Relaxed point defects in InSnS2Cl (Pnma)

Each is one defect in a periodic cell, named by the atoms that it adds and removes. Nearby atoms may have rearranged, and its site needn't be the most stable one. Unless it was free, the lattice is the bulk crystal's, which may come from another functional.

One Cl vacancy (Cl11In12S24Sn12, charge +1), relaxed in r2SCAN+rVV10:
59
Lattice="8.9585 3.8782 0 0 11.6345 0 0 -3.8782 13.9436" pbc="T T T"
S 6.002 12.609 0.045
S 5.885 4.771 0.185
S 5.902 8.796 0.169
In 1.227 0.971 0.547
In 1.292 8.733 0.749
In 1.28 4.849 0.756
S 8.854 6.753 1.62
S 8.823 10.676 1.588
S 8.863 14.582 1.587
Sn 4.897 2.898 1.811
Sn 4.931 10.672 1.806
Sn 4.725 6.783 1.961
Cl 2.876 4.826 2.8
Cl 2.883 8.753 2.796
Cl 7.235 4.843 4.138
Cl 7.254 8.722 4.125
Cl 7.306 12.616 4.158
Sn 0.269 -0.96 5.116
Sn 0.263 2.908 5.138
Sn 0.289 6.784 5.104
S 4.28 2.876 5.362
S 4.298 6.781 5.367
S 4.281 10.691 5.36
In 5.717 0.969 6.241
In 5.695 4.829 6.224
In 5.702 8.736 6.21
S 1.421 8.732 6.836
S 1.413 0.98 6.878
S 1.419 4.844 6.859
S 7.496 2.911 7.073
S 7.49 6.781 7.087
S 7.502 10.655 7.065
In 3.213 2.901 7.708
In 3.216 6.786 7.706
In 3.218 10.679 7.707
S 4.628 0.976 8.59
S 4.621 4.843 8.575
S 4.625 8.731 8.554
Sn 8.647 4.847 8.841
Sn 8.643 8.728 8.825
Sn 8.651 12.604 8.806
Cl 1.661 -0.982 9.781
Cl 1.656 2.902 9.798
Cl 1.657 6.801 9.78
Cl 6.178 6.761 11.126
Cl 6.137 10.677 11.117
Cl 6.015 2.913 11.268
Sn 4.256 8.72 12.002
Sn 4.158 0.95 12.085
Sn 4.152 4.877 12.087
S 0.064 -2.876 12.261
S 0.237 4.865 12.34
S 0.177 0.938 12.364
In 7.782 6.803 13.169
In 7.731 10.642 13.174
In 7.699 2.934 13.267
S 3.066 2.903 13.838
S 3.037 -1.072 13.899
S 3.056 6.878 13.9

One Cl vacancy (Cl11In12S24Sn12, charge -1), loosely relaxed in r2SCAN+rVV10:
59
Lattice="8.9585 3.8782 0 0 11.6345 0 0 -3.8782 13.9436" pbc="T T T"
S 5.835 12.609 0.043
S 6.086 4.932 0.12
S 6.019 8.636 0.078
In 1.294 4.911 0.738
In 1.273 8.679 0.694
In 1.536 0.955 1.068
S 8.795 10.68 1.634
S 0.002 2.949 1.678
Sn 4.431 10.936 1.735
S 8.921 14.494 1.683
Sn 4.379 2.573 1.766
Sn 4.818 6.812 1.868
Cl 2.834 4.85 2.823
Cl 2.808 8.742 2.802
Cl 7.231 4.842 4.163
Cl 7.25 8.72 4.153
Cl 7.252 12.63 4.188
Sn 0.234 -0.977 5.148
Sn 0.212 2.912 5.104
Sn 0.243 6.799 5.097
S 4.26 2.876 5.363
S 4.263 6.795 5.372
S 4.248 10.689 5.353
In 5.664 4.84 6.221
In 5.674 8.742 6.221
In 5.683 0.959 6.258
S 1.389 4.86 6.844
S 1.378 0.981 6.887
S 1.386 8.728 6.861
S 7.469 2.901 7.133
S 7.451 6.792 7.084
S 7.458 10.651 7.069
In 3.177 2.899 7.7
In 3.184 6.791 7.707
In 3.155 10.687 7.688
S 4.597 4.84 8.55
S 4.588 0.966 8.583
S 4.58 8.753 8.553
Sn 8.63 8.727 8.835
Sn 8.6 4.857 8.901
Sn 8.613 12.597 8.885
Cl 1.577 -0.975 9.782
Cl 1.626 2.944 9.776
Cl 1.656 6.757 9.795
Cl 6.68 2.837 10.926
Cl 6.14 6.747 11.098
Cl 6.25 10.727 11.163
Sn 4.115 8.737 11.972
Sn 4.404 1.058 12.087
Sn 4.35 4.721 12.059
S 0.214 1.036 12.366
S 0.052 4.83 12.371
S 0.427 -2.922 12.565
In 7.88 2.882 13.239
In 7.646 6.745 13.264
In 7.81 10.762 13.311
S 3.105 -0.769 13.52
S 3.105 6.58 13.503
S 3.057 2.912 13.886

One S vacancy (Cl12In12S23Sn12, charge +2), relaxed in r2SCAN+rVV10:
59
Lattice="8.9585 3.8782 0 0 11.6345 0 0 -3.8782 13.9436" pbc="T T T"
S 5.972 4.889 0.08
S 5.953 8.69 0.062
S 5.951 12.595 0.082
In 1.29 0.948 0.718
In 1.322 4.865 0.761
In 1.252 8.722 0.767
S 8.901 6.796 1.592
S 8.818 10.633 1.606
S 8.824 14.559 1.596
Sn 4.844 2.916 1.851
Sn 4.79 6.798 1.889
Sn 4.802 10.651 1.86
Cl 2.928 0.969 2.725
Cl 2.885 4.823 2.823
Cl 2.829 8.75 2.822
Cl 7.142 4.849 4.069
Cl 7.432 8.594 4.141
Cl 7.401 12.759 4.186
Sn 0.139 2.9 5.025
Sn 0.085 -0.953 5.104
Sn 0.4 6.788 5.106
S 4.263 2.861 5.442
S 4.328 6.806 5.389
S 4.362 10.665 5.394
In 5.718 4.846 6.229
In 5.741 0.972 6.32
In 5.802 8.694 6.277
S 1.453 4.838 6.799
S 1.429 8.78 6.798
S 7.533 10.656 7.013
S 7.542 6.711 7.095
S 7.462 2.95 7.168
In 3.212 6.8 7.693
In 3.291 10.498 7.718
In 3.293 3.049 7.786
S 4.442 0.941 8.557
S 4.691 4.92 8.625
S 4.68 8.663 8.623
Sn 8.678 8.688 8.792
Sn 8.696 12.62 8.835
Cl 1.436 -0.779 9.519
Cl 1.493 2.748 9.546
Sn 7.919 4.816 9.642
Cl 1.686 6.784 9.749
Cl 6.366 2.889 10.943
Cl 6.263 6.763 11.061
Cl 6.145 10.68 11.125
Sn 4.195 0.947 12.09
Sn 4.105 4.831 12.143
Sn 4.193 8.75 12.077
S 0.226 -2.893 12.335
S 0.14 0.968 12.29
S 0.207 4.832 12.352
In 7.73 2.886 13.236
In 7.719 6.805 13.242
In 7.755 10.67 13.17
S 3.112 -0.937 13.776
S 3.089 6.749 13.81
S 3.044 2.902 13.856

One S vacancy (Cl12In12S23Sn12, charge -2), loosely relaxed in r2SCAN+rVV10:
59
Lattice="8.9585 3.8782 0 0 11.6345 0 0 -3.8782 13.9436" pbc="T T T"
S 6.094 8.953 0.03
S 5.897 4.731 0.087
S 3.07 10.749 0.066
S 5.821 12.731 0.072
In 1.032 1.032 0.896
In 1.278 8.768 0.943
In 1.021 5.014 0.95
S 8.519 6.893 1.354
Sn 5.316 6.891 1.567
Sn 4.704 2.944 1.732
Sn 5.085 10.729 1.736
S 8.67 14.53 1.652
S 8.746 10.862 1.969
Cl 2.673 4.891 2.83
Cl 2.891 8.798 2.87
Cl 2.493 1.043 2.957
Cl 7.25 4.823 4.181
Cl 7.245 8.773 4.174
Cl 7.2 12.605 4.235
Sn 0.17 6.819 4.615
Sn 0.296 -0.952 5.129
Sn 0.387 2.903 5.191
S 4.245 2.864 5.431
S 4.31 6.799 5.359
S 4.267 10.658 5.438
In 5.653 4.821 6.212
In 5.66 0.938 6.338
In 5.693 8.737 6.295
S 1.377 0.951 6.86
S 1.427 4.74 6.928
S 1.432 8.772 6.894
S 7.456 2.872 7.084
S 7.482 6.764 7.098
S 7.504 10.65 7.102
In 3.168 6.779 7.653
In 3.17 2.947 7.791
In 3.178 10.589 7.776
S 4.517 0.955 8.628
S 4.628 4.883 8.578
S 4.623 8.656 8.618
Sn 8.531 4.813 8.813
Sn 8.549 8.724 8.829
Sn 8.625 12.53 8.806
Cl 1.614 6.749 9.72
Cl 1.656 -0.953 9.875
Cl 1.559 2.767 9.913
Cl 6.769 6.667 10.948
Cl 5.836 2.867 11.135
Cl 6.246 10.677 11.081
Sn 4.181 1.018 12.095
Sn 4.164 4.979 12.217
Sn 3.862 8.759 12.275
S 0.343 -3.198 12.391
In 8.365 3.123 12.399
S 0.361 4.783 12.53
In 8.538 6.196 12.691
In 7.71 10.524 13.19
S 2.798 -0.98 13.843
S 3.218 3.057 13.807

One S vacancy (Cl12In12S23Sn12, charge +1, atomic moments summing to 0.6 μB), relaxed in r2SCAN+rVV10:
59
Lattice="8.9585 3.8782 0 0 11.6345 0 0 -3.8782 13.9436" pbc="T T T"
S 5.923 4.907 0.071
S 5.908 8.69 0.077
S 5.898 12.615 0.117
In 1.261 0.919 0.716
In 1.242 4.867 0.776
In 1.199 8.72 0.786
S 8.848 6.753 1.608
S 8.748 10.655 1.624
S 8.768 14.553 1.584
Sn 4.819 2.923 1.835
Sn 4.738 6.791 1.883
Sn 4.792 10.655 1.87
Cl 2.885 0.978 2.732
Cl 2.795 4.854 2.839
Cl 2.772 8.739 2.825
Cl 7.222 4.859 3.991
Cl 7.223 8.567 3.996
Cl 7.437 12.69 4.256
Sn 0.013 2.858 4.586
Sn 0.226 6.879 5.02
S 4.408 2.846 5.411
S 4.374 6.825 5.383
S 4.345 10.615 5.352
Sn 0.827 -0.65 5.795
In 5.782 4.867 6.102
In 5.806 0.863 6.222
In 5.808 8.717 6.308
S 1.341 8.617 6.76
S 1.662 4.855 6.869
S 7.649 6.716 6.98
S 7.518 10.558 7.045
S 7.595 3.005 7.255
In 3.212 6.827 7.673
In 3.391 3.054 7.752
In 3.237 10.694 7.751
S 4.639 1.001 8.535
S 4.854 4.949 8.582
S 4.593 8.736 8.59
Sn 8.858 8.514 8.762
Sn 8.759 12.576 8.967
Sn 7.499 4.817 9.206
Cl 1.673 2.664 9.559
Cl 1.501 -0.964 9.707
Cl 1.761 6.805 9.834
Cl 6.323 2.877 10.957
Cl 6.117 10.667 11.144
Cl 6.093 6.857 11.174
Sn 4.174 8.752 12.048
Sn 4.099 0.952 12.124
Sn 4.044 4.832 12.166
S 0.186 -2.893 12.347
S 0.168 0.964 12.378
S 0.172 4.821 12.361
In 7.69 2.908 13.191
In 7.701 6.779 13.224
In 7.719 10.663 13.173
S 3.051 -0.912 13.824
S 3.057 6.748 13.817
S 2.995 2.916 13.859

One S vacancy (Cl12In12S23Sn12, charge -1, atomic moments summing to 0.7 μB), loosely relaxed in r2SCAN+rVV10:
59
Lattice="8.9585 3.8782 0 0 11.6345 0 0 -3.8782 13.9436" pbc="T T T"
S 5.953 4.76 0.106
S 5.862 8.687 0.135
S 5.859 12.739 0.124
In 1.162 1.013 0.813
In 1.213 8.693 0.757
In 1.341 4.827 1.205
S 8.644 6.843 1.522
S 8.715 10.61 1.468
S 8.755 14.517 1.58
Sn 4.838 2.926 1.75
Sn 4.964 6.771 1.684
Sn 4.905 10.661 1.713
Cl 2.801 8.718 2.747
Cl 2.657 0.961 2.858
Cl 2.613 4.875 3.28
Cl 7.275 4.826 4.157
Cl 7.3 8.752 4.187
Cl 7.27 12.603 4.187
Sn 0.29 -0.969 5.09
Sn 0.3 2.9 5.056
Sn 0.263 6.792 5.088
S 4.298 2.878 5.402
S 4.32 6.823 5.381
S 4.287 10.659 5.389
In 5.685 4.845 6.215
In 5.695 0.949 6.261
In 5.711 8.748 6.273
S 1.421 4.84 6.846
S 1.413 0.974 6.858
S 1.416 8.75 6.882
S 7.506 2.917 7.088
S 7.498 6.779 7.065
S 7.506 10.663 7.115
In 3.218 2.912 7.731
In 3.212 6.801 7.691
In 3.191 10.67 7.727
S 4.612 0.965 8.592
S 4.621 4.865 8.568
S 4.602 8.736 8.598
Sn 8.573 4.858 8.76
Sn 8.657 8.72 8.83
Sn 8.655 12.615 8.876
Cl 1.608 -0.913 9.824
Cl 1.65 2.875 9.809
Cl 1.64 6.788 9.751
Cl 6.281 10.651 11.042
Cl 6.135 2.893 11.166
Cl 5.938 6.828 11.244
Sn 4.24 0.95 12.127
Sn 4.151 4.856 12.121
Sn 4.12 8.734 12.141
S 0.275 4.889 12.333
S 0.286 -2.948 12.358
In 8.283 6.355 12.727
In 8.259 3.311 12.786
In 7.748 10.662 13.143
S 3.049 6.823 13.805
S 2.868 -0.846 13.931
S 2.967 2.747 13.861

One Sn vacancy (Cl12In12S24Sn11, charge -2), loosely relaxed in r2SCAN+rVV10:
59
Lattice="8.9585 3.8782 0 0 11.6345 0 0 -3.8782 13.9436" pbc="T T T"
S 5.911 4.852 0.105
S 5.906 8.726 0.107
S 5.904 12.606 0.095
In 1.248 0.959 0.689
In 1.269 4.86 0.704
In 1.264 8.721 0.702
S 8.831 6.794 1.576
S 8.809 10.669 1.588
S 8.808 14.53 1.586
Sn 4.781 2.91 1.863
Sn 4.776 6.789 1.891
Sn 4.773 10.667 1.868
Cl 2.822 0.969 2.764
Cl 2.841 4.836 2.788
Cl 2.84 8.734 2.788
Cl 7.196 4.918 4.048
Cl 7.187 8.652 4.044
Cl 7.293 12.6 4.165
Sn 0.173 2.906 5.121
Sn 0.331 -1.034 5.212
Sn 0.334 6.85 5.211
S 4.351 2.867 5.398
S 4.375 6.765 5.383
S 4.373 10.705 5.38
In 5.798 4.816 6.263
In 5.789 8.744 6.254
In 5.82 0.961 6.363
S 1.445 8.728 6.759
S 1.433 0.98 6.853
S 1.457 4.84 6.862
S 7.494 2.953 7.075
S 7.497 6.782 7.105
S 7.5 10.598 7.077
In 3.239 2.907 7.717
In 3.193 6.824 7.681
In 3.174 10.634 7.672
S 4.585 0.946 8.615
S 4.611 4.868 8.582
S 4.601 8.737 8.584
Sn 8.719 4.665 8.853
Sn 8.731 8.899 8.856
Cl 1.688 -0.95 9.781
Cl 1.715 2.903 9.818
Cl 1.711 6.745 9.799
Cl 6.127 2.906 11.136
Cl 6.117 6.789 11.139
Cl 6.116 10.667 11.146
Sn 4.178 0.971 12.025
Sn 4.189 4.841 12.017
Sn 4.174 8.731 12.022
S 0.139 -2.903 12.316
S 0.142 0.973 12.335
S 0.13 4.84 12.333
In 7.7 2.907 13.21
In 7.687 6.783 13.224
In 7.702 10.674 13.211
S 3.047 -0.968 13.808
S 3.043 2.91 13.816
S 3.044 6.777 13.805

One Sn vacancy (Cl12In12S24Sn11, charge -1, atomic moments summing to 0.7 μB), loosely relaxed in r2SCAN+rVV10:
59
Lattice="8.9585 3.8782 0 0 11.6345 0 0 -3.8782 13.9436" pbc="T T T"
S 5.921 4.845 0.11
S 5.919 8.73 0.107
S 5.915 12.608 0.103
In 1.251 0.96 0.712
In 1.269 4.856 0.711
In 1.275 8.719 0.709
S 8.824 6.795 1.581
S 8.815 10.669 1.592
S 8.832 14.524 1.615
Sn 4.767 2.91 1.865
Sn 4.769 6.792 1.871
Sn 4.774 10.667 1.863
Cl 2.813 0.967 2.795
Cl 2.833 4.846 2.801
Cl 2.843 8.726 2.796
Cl 7.294 4.844 4.102
Cl 7.215 8.664 4.067
Cl 7.321 12.644 4.196
Sn 0.174 2.935 5.088
Sn 0.253 6.799 5.188
Sn 0.202 -1.017 5.335
S 4.371 2.882 5.397
S 4.385 6.769 5.38
S 4.369 10.685 5.384
In 5.805 4.837 6.272
In 5.795 8.737 6.273
In 5.782 0.945 6.355
S 1.448 8.758 6.602
S 1.415 0.932 6.78
S 1.45 4.858 6.837
S 7.51 6.781 7.095
S 7.488 10.621 7.098
S 7.455 2.932 7.165
In 3.252 2.935 7.696
In 3.228 6.77 7.677
In 3.197 10.653 7.678
S 4.564 0.968 8.612
S 4.641 4.857 8.593
S 4.573 8.72 8.571
Sn 8.728 4.684 8.865
Sn 8.733 8.908 8.875
Cl 1.614 -1.008 9.693
Cl 1.651 6.818 9.7
Cl 1.697 2.899 9.757
Cl 6.133 2.904 11.134
Cl 6.132 6.794 11.132
Cl 6.127 10.663 11.141
Sn 4.194 0.962 12.049
Sn 4.206 4.845 12.036
Sn 4.183 8.733 12.048
S 0.153 -2.911 12.335
S 0.153 0.971 12.326
S 0.146 4.851 12.332
In 7.71 2.905 13.203
In 7.702 6.788 13.215
In 7.709 10.673 13.222
S 3.044 -0.967 13.821
S 3.049 2.909 13.813
S 3.05 6.78 13.817

One In vacancy (Cl12In11S24Sn12, charge -1), loosely relaxed in r2SCAN+rVV10:
59
Lattice="8.9585 3.8782 0 0 11.6345 0 0 -3.8782 13.9436" pbc="T T T"
S 6.016 4.957 0.02
S 5.848 12.571 0.169
S 6.264 8.72 0.605
In 1.224 8.822 0.738
In 1.13 4.662 0.875
S 8.827 14.563 1.532
S 0.019 6.8 1.649
S 8.917 6.598 1.71
Sn 4.8 2.854 1.852
Sn 4.834 6.718 1.955
Sn 4.689 10.803 2.08
Cl 2.944 1.019 2.552
Cl 2.81 4.924 2.811
Cl 2.875 8.702 2.798
Cl 7.247 4.858 4.061
Cl 7.262 8.7 4.073
Cl 7.203 12.594 4.099
Sn 0.174 2.884 4.786
Sn 0.264 -1.007 5.042
Sn 0.265 6.83 5.121
S 4.272 2.884 5.314
S 4.354 6.798 5.288
S 4.302 10.679 5.313
In 5.723 0.976 6.231
In 5.699 4.811 6.184
In 5.723 8.753 6.209
S 1.414 0.936 6.766
S 1.41 4.874 6.76
S 1.377 8.741 6.861
S 7.462 2.948 6.988
S 7.526 6.768 6.963
S 7.455 10.619 7.042
In 3.176 2.916 7.636
In 3.159 6.804 7.581
In 3.171 10.664 7.633
S 4.587 0.978 8.524
S 4.565 4.884 8.488
S 4.579 8.711 8.518
Sn 8.586 4.865 8.665
Sn 8.611 8.686 8.697
Sn 8.761 12.6 9.23
Cl 1.629 2.895 9.694
Cl 1.618 6.777 9.742
Cl 1.65 -0.974 9.772
Cl 5.87 3.341 11.243
Cl 6.116 10.591 11.196
Cl 5.888 6.591 11.36
S 0.168 -2.95 12.035
Sn 4.183 0.957 12.087
Sn 3.967 8.828 12.247
S 0.106 4.79 12.31
S 0.112 0.939 12.433
Sn 4.641 4.831 12.817
In 7.846 10.742 13.213
In 7.754 6.821 13.34
In 7.986 2.672 13.356
S 3.167 3.051 13.695
S 3.12 6.572 13.675
S 3.113 -0.759 13.8

One In vacancy (Cl12In11S24Sn12, charge -2, atomic moments summing to 0.7 μB), relaxed in r2SCAN+rVV10:
59
Lattice="8.9585 3.8782 0 0 11.6345 0 0 -3.8782 13.9436" pbc="T T T"
S 6.128 4.979 0.099
S 6.064 8.628 0.135
S 5.898 12.554 0.143
In 1.293 4.849 0.83
In 1.176 8.731 0.832
S 0.088 2.826 1.64
S 8.778 10.632 1.639
S 8.825 14.555 1.607
Sn 4.726 10.722 1.78
Sn 4.826 2.832 1.878
Sn 4.832 6.789 1.908
Cl 3.049 0.979 2.519
Cl 2.827 8.723 2.821
Cl 2.889 4.859 2.866
Cl 7.153 4.943 4.021
Cl 7.134 8.634 4.009
Cl 7.19 12.611 4.144
Sn 0.02 2.919 4.77
Sn 0.253 -1.028 5.142
Sn 0.274 6.849 5.17
S 4.27 10.695 5.31
S 4.264 2.879 5.362
S 4.283 6.79 5.37
In 5.681 4.824 6.229
In 5.669 8.762 6.226
In 5.703 0.957 6.283
S 1.378 0.967 6.785
S 1.391 4.883 6.808
S 1.316 8.733 6.786
S 7.41 2.985 7.039
S 7.457 6.801 6.984
S 7.399 10.581 7.026
In 3.07 10.657 7.593
In 3.146 2.91 7.674
In 3.11 6.798 7.663
S 4.488 8.753 8.541
S 4.517 0.933 8.553
S 4.552 4.861 8.553
Sn 8.55 4.875 8.704
Sn 8.602 8.762 8.739
Cl 1.62 2.922 9.739
Cl 1.516 -0.974 9.766
Sn 8.458 1.029 9.836
Cl 1.622 6.736 9.806
Cl 6.681 2.895 10.887
Cl 6.147 6.732 11.173
Cl 6.321 10.699 11.189
Sn 4.309 1.031 12.178
Sn 4.292 4.803 12.209
S 0.381 -2.913 12.252
Sn 3.953 8.731 12.281
S 0.28 0.98 12.413
S 0.182 4.808 12.388
In 7.736 6.752 13.215
In 7.968 2.834 13.306
In 7.932 10.763 13.269
S 3.089 6.603 13.685
S 3.214 -0.781 13.75
S 3.074 2.906 13.907

One interstitial Cl atom (Cl13In12S24Sn12, charge +1), loosely relaxed in r2SCAN+rVV10:
61
Lattice="8.9585 3.8782 0 0 11.6345 0 0 -3.8782 13.9436" pbc="T T T"
S 6.052 5.021 0.049
S 5.934 8.657 0.159
In 1.616 1.184 0.63
In 1.369 8.696 0.649
In 1.273 4.96 0.807
S 6.679 13.407 1.072
S 0.023 2.916 1.607
S 8.779 10.798 1.571
Cl 0.252 10.927 1.792
Sn 4.761 6.828 1.93
Sn 4.711 10.549 1.936
Sn 4.768 3.333 2.122
Cl 3.109 1.121 2.781
Cl 2.774 8.667 2.871
Cl 2.526 5.074 3.031
Cl 7.396 4.888 4.198
Cl 7.438 8.756 4.185
Cl 7.455 12.696 4.26
Sn 0.405 2.945 5.132
Sn 0.398 6.838 5.121
Sn 0.429 -0.914 5.229
S 4.453 2.953 5.417
S 4.459 6.854 5.421
S 4.448 10.695 5.41
In 5.849 1.008 6.294
In 5.851 4.9 6.28
In 5.877 8.778 6.29
S 1.562 1.033 6.947
S 1.561 4.894 6.88
S 1.55 8.779 6.917
S 7.633 6.827 7.131
S 7.626 10.698 7.134
S 7.64 2.963 7.178
In 3.326 6.83 7.729
In 3.324 10.734 7.733
In 3.335 2.949 7.751
S 4.757 1.01 8.62
S 4.726 4.894 8.598
S 4.71 8.787 8.641
Sn 8.771 4.917 8.907
Sn 8.799 8.772 8.853
Sn 8.761 12.647 8.859
Cl 1.806 6.814 9.847
Cl 1.792 -0.926 9.86
Cl 1.789 2.978 9.862
Cl 6.282 2.983 11.09
Cl 6.126 6.734 11.055
Cl 6.137 10.579 11.192
Sn 4.126 8.828 11.694
Sn 4.331 4.84 12.012
Sn 4.255 1.094 12.068
S 0.295 -2.822 12.376
S 0.217 1.005 12.372
S 0.074 4.965 12.399
In 7.736 6.769 13.169
In 7.767 10.89 13.158
In 7.76 2.977 13.278
S 3.31 -0.886 13.828
S 2.993 6.696 13.838
S 3.065 2.862 13.871
S 5.666 8.203 13.882

One interstitial Cl atom (Cl13In12S24Sn12, charge -1), loosely relaxed in r2SCAN+rVV10:
61
Lattice="8.9585 3.8782 0 0 11.6345 0 0 -3.8782 13.9436" pbc="T T T"
S 5.92 12.643 0.014
S 3.075 6.733 0.066
In 1.247 0.963 0.671
In 1.134 4.842 0.783
In 1.18 8.71 0.771
S 8.73 6.728 1.511
S 8.642 10.685 1.492
S 8.739 14.585 1.519
Sn 4.804 10.289 1.779
Sn 4.837 2.599 1.853
Sn 4.512 5.715 2.056
Cl 5.676 7.752 2.694
Cl 2.829 0.99 2.752
Cl 2.559 8.925 2.875
Cl 2.025 4.897 3.25
Cl 7.351 12.667 4.135
Cl 7.261 4.872 4.156
Cl 7.681 8.954 4.396
Sn 0.311 -0.943 5.093
Sn 0.387 2.943 5.109
Sn 0.542 6.877 5.162
S 4.353 2.921 5.35
S 4.466 10.654 5.32
S 4.282 6.75 5.441
In 5.809 0.996 6.197
In 5.756 8.668 6.19
In 5.788 4.826 6.272
S 1.474 4.866 6.849
S 1.53 0.992 6.876
S 1.551 8.898 6.944
S 7.564 2.945 7.082
S 7.546 6.809 7.082
S 7.679 10.809 7.157
In 3.277 2.909 7.684
In 3.31 10.702 7.675
In 3.311 6.816 7.795
S 4.728 0.996 8.521
S 4.75 8.774 8.54
S 4.675 4.833 8.589
Sn 8.618 8.772 8.759
Sn 8.693 12.661 8.845
Sn 8.854 4.846 8.928
Cl 1.852 -0.832 9.848
Cl 1.726 2.923 9.77
Cl 1.738 6.811 9.785
Cl 6.204 2.931 10.999
Cl 6.07 6.952 10.969
Cl 6.174 10.67 11.024
Sn 4.232 8.755 12.001
Sn 4.118 1.034 12.125
Sn 4.085 4.831 12.051
S 0.245 -2.902 12.271
S 0.241 0.948 12.293
S 0.201 4.837 12.305
In 7.715 6.76 13.03
In 7.688 2.895 13.099
In 7.72 10.681 13.104
S 5.974 4.982 13.736
S 3.024 6.743 13.742
S 3.05 -0.834 13.934
S 6.025 0.993 13.881

One interstitial Cl atom (Cl13In12S24Sn12, charge +2, atomic moments summing to 0.7 μB), loosely relaxed in r2SCAN+rVV10:
61
Lattice="8.9585 3.8782 0 0 11.6345 0 0 -3.8782 13.9436" pbc="T T T"
S 5.927 8.721 0.131
S 5.984 5.013 0.164
In 1.567 1.168 0.565
In 1.336 8.701 0.7
In 1.29 4.903 0.762
S 6.581 13.378 1.22
S 8.949 6.782 1.611
S 8.818 10.74 1.61
Cl 0.174 10.939 1.814
Sn 4.673 10.543 1.936
Sn 4.787 6.905 1.957
Sn 4.545 3.208 2.211
Cl 3.022 1.122 2.827
Cl 2.706 8.665 2.939
Cl 2.702 5.018 3.017
Cl 7.481 8.747 4.119
Cl 7.44 4.902 4.195
Cl 7.562 12.661 4.266
Sn 0.39 2.95 5.082
Sn 0.46 6.828 5.114
Sn 0.477 -0.922 5.199
S 4.537 2.962 5.33
S 4.499 6.871 5.436
S 4.495 10.674 5.415
In 5.977 8.775 6.204
In 5.91 1.003 6.26
In 5.909 4.906 6.271
S 1.588 1.054 6.925
S 1.599 4.881 6.883
S 1.596 8.76 6.901
S 7.677 6.848 7.14
S 7.673 10.679 7.115
S 7.689 2.954 7.158
In 3.34 2.963 7.723
In 3.33 6.786 7.711
In 3.324 10.776 7.693
S 4.788 1.04 8.558
S 4.786 4.875 8.561
S 4.725 8.797 8.598
Sn 8.819 4.914 8.917
Sn 8.84 8.759 8.858
Sn 8.795 12.651 8.852
Cl 1.843 -0.931 9.859
Cl 1.817 2.969 9.868
Cl 1.901 6.831 9.895
Cl 6.113 6.808 11.047
Cl 6.198 2.972 11.14
Sn 4.237 8.743 11.199
Cl 6.129 10.642 11.195
Sn 4.243 1.076 12.116
Sn 4.227 4.833 12.054
S 0.201 -2.845 12.361
S 0.161 1.018 12.365
S 8.942 8.857 12.467
In 7.696 6.771 13.248
In 7.717 2.969 13.284
In 7.686 10.896 13.276
S 3.201 -0.796 13.938
S 3.067 2.919 13.887
S 2.92 6.689 13.889
S 5.538 8.284 13.933

One interstitial Cl atom (Cl13In12S24Sn12, charge -2, atomic moments summing to 0.6 μB), relaxed in r2SCAN+rVV10:
61
Lattice="8.9585 3.8782 0 0 11.6345 0 0 -3.8782 13.9436" pbc="T T T"
S 5.97 12.635 0.083
In 1.289 0.965 0.67
In 1.223 8.777 0.681
In 1.188 4.826 0.9
S 8.706 10.741 1.462
S 8.764 14.593 1.546
S 8.766 6.695 1.553
Sn 4.805 2.721 1.739
Sn 4.068 5.908 1.708
Sn 4.915 10.257 1.774
Cl 5.704 7.55 2.54
Cl 2.869 1.026 2.759
Cl 2.645 8.65 2.788
Cl 1.982 4.727 3.655
Cl 7.24 4.796 4.189
Cl 7.339 12.673 4.169
Cl 7.619 8.888 4.397
Sn 0.273 -0.944 5.128
Sn 0.39 2.937 5.128
Sn 0.541 6.786 5.136
S 4.357 2.892 5.403
S 4.449 10.652 5.377
S 4.317 6.809 5.452
In 5.818 0.984 6.253
In 5.753 4.855 6.266
In 5.808 8.713 6.299
S 1.519 0.963 6.95
S 1.44 4.858 6.919
S 1.516 8.846 6.946
S 7.559 2.941 7.133
S 7.529 6.794 7.185
S 7.611 10.752 7.176
In 3.257 2.901 7.715
In 3.277 10.694 7.707
In 3.29 6.835 7.781
S 4.705 0.99 8.571
S 4.656 4.844 8.578
S 4.7 8.783 8.602
Sn 8.592 8.751 8.851
Sn 8.699 12.638 8.877
Sn 8.795 4.841 8.982
Cl 1.718 2.923 9.835
Cl 1.723 6.855 9.8
Cl 1.813 -0.921 9.883
Cl 6.468 6.966 10.808
Cl 6.151 2.948 11.021
Cl 6.149 10.659 11.052
Sn 4.169 5.022 11.905
Sn 4.116 1.063 11.96
Sn 4.245 8.76 12.077
S 0.145 -2.895 12.306
S 0.291 0.88 12.318
S 0.199 4.939 12.276
In 7.86 6.753 12.956
In 7.662 2.945 13.177
In 7.67 10.693 13.153
S 3.121 3.156 13.483
S 3.099 -1.017 13.711
S 6.035 5.096 13.675
S 3.053 6.776 13.831
S 5.909 1.025 13.892
